Relaxed structures: In0.5625Ga0.4375As/Al0.5625Ga0.4375As0.4375Sb0.5625 on InP(110)

Each layer is strained to the substrate's lattice, and an alloy is one quasirandom cell.

A superlattice of the two layers (Al18As46Ga28In18Sb18), relaxed in r2SCAN:
128
Lattice="8.3226 0 0 0 11.77 0 0 0 33.5418" pbc="T T T"
As 2.157 4.402 1.023
In 8.301 5.866 0.993
As 6.259 10.134 1.044
As 2.063 10.174 1.011
Ga 4.173 5.781 1.136
In 4.18 11.681 1.095
In 8.302 11.726 1.098
As 6.157 4.331 1.154
As 8.221 1.524 3.186
In 2.13 2.903 3.194
Ga 6.189 2.891 3.203
As 4.16 7.072 3.246
As 0.006 7.278 3.185
In 2.146 8.737 3.187
In 6.184 8.725 3.243
As 4.262 1.367 3.277
As 2.191 10.365 5.248
Ga 4.198 0.006 5.328
In 8.288 0.001 5.317
As 6.149 4.253 5.28
Ga 4.199 5.75 5.336
In 8.29 5.761 5.29
As 2.178 4.366 5.378
As 6.131 10.249 5.391
As 4.161 1.493 7.291
Ga 2.132 2.923 7.348
As 8.22 7.374 7.334
In 2.135 8.746 7.315
Ga 6.188 8.734 7.335
As 0.006 1.628 7.372
Ga 6.197 2.903 7.353
As 4.266 7.181 7.369
As 2.183 4.352 9.345
As 6.229 10.142 9.327
As 6.143 4.246 9.449
Ga 4.199 5.753 9.414
In 8.291 5.785 9.421
As 2.08 10.247 9.445
In 4.191 11.746 9.426
In 8.281 11.763 9.423
In 2.129 2.896 11.543
Ga 6.189 2.896 11.548
As 4.171 7.06 11.527
In 6.19 8.734 11.528
As 4.271 1.379 11.637
As 8.213 1.519 11.552
As 0.007 7.259 11.58
In 2.149 8.734 11.563
As 6.154 4.248 13.626
Ga 4.196 5.752 13.637
As 2.191 10.374 13.613
Ga 4.204 0.014 13.685
In 8.29 0.007 13.69
As 2.178 4.358 13.721
In 8.296 5.762 13.703
As 6.142 10.242 13.684
As 4.244 7.218 15.64
Ga 6.208 8.718 15.612
As 4.146 1.489 15.685
Ga 6.219 2.915 15.719
Ga 2.116 2.957 15.722
In 2.113 8.796 15.695
As 0.026 1.594 15.791
As 8.24 7.347 15.776
Al 4.059 0.013 17.644
Ga 0.064 0.087 17.744
As 2.07 4.492 17.686
As 6.256 4.459 17.687
Al 4.177 5.85 17.703
Al 8.309 5.882 17.745
Sb 6.244 10.317 17.677
As 2.055 10.383 17.793
As 0.011 1.552 19.729
Sb 4.155 1.578 19.742
Al 1.966 3.041 19.681
Al 6.361 3.02 19.681
As 4.138 7.392 19.655
Al 6.255 8.699 19.743
Ga 2.061 8.814 19.708
As 0.021 7.362 19.757
Al 4.145 6.065 21.726
Ga 0.005 0.16 21.771
Al 4.161 0.061 21.882
Sb 2.048 4.523 21.867
Sb 6.279 4.541 21.865
Ga 0.024 6.137 21.917
Sb 2.04 10.295 21.893
Sb 6.284 10.29 21.857
Sb 0.012 1.553 24.026
Sb 4.146 1.563 24.044
Sb 4.148 7.391 24.023
Ga 6.358 8.821 24.028
Ga 2.074 3.14 24.098
Al 6.245 3.144 24.132
As 0.017 7.388 24.059
Ga 1.97 8.882 24.121
As 2.047 4.534 26.136
Al 0.007 5.953 26.102
As 2.03 10.293 26.142
Al 4.038 11.7 26.101
Ga 0.083 0.035 26.18
As 6.278 4.543 26.156
Al 4.156 5.857 26.204
Sb 6.266 10.307 26.154
As 0.022 1.545 28.124
Sb 4.147 1.566 28.15
Al 1.962 3.042 28.102
Al 6.367 3.011 28.094
As 0.021 7.377 28.137
As 4.133 7.392 28.145
Ga 2.06 8.797 28.11
Al 6.251 8.687 28.21
Ga 0.005 0.149 30.164
Al 4.151 6.05 30.198
Al 4.162 0.045 30.287
Sb 2.045 4.523 30.297
Sb 6.278 4.53 30.289
Ga 0.011 6.133 30.278
Sb 2.046 10.283 30.291
Sb 6.281 10.285 30.326
Sb 4.166 1.558 32.42
Sb 8.318 1.573 32.38
As 8.319 7.423 32.388
Ga 2.09 3.099 32.505
Sb 4.174 7.348 32.52
Ga 1.998 8.833 32.514
Ga 6.334 8.842 32.53
Al 6.23 3.133 32.555
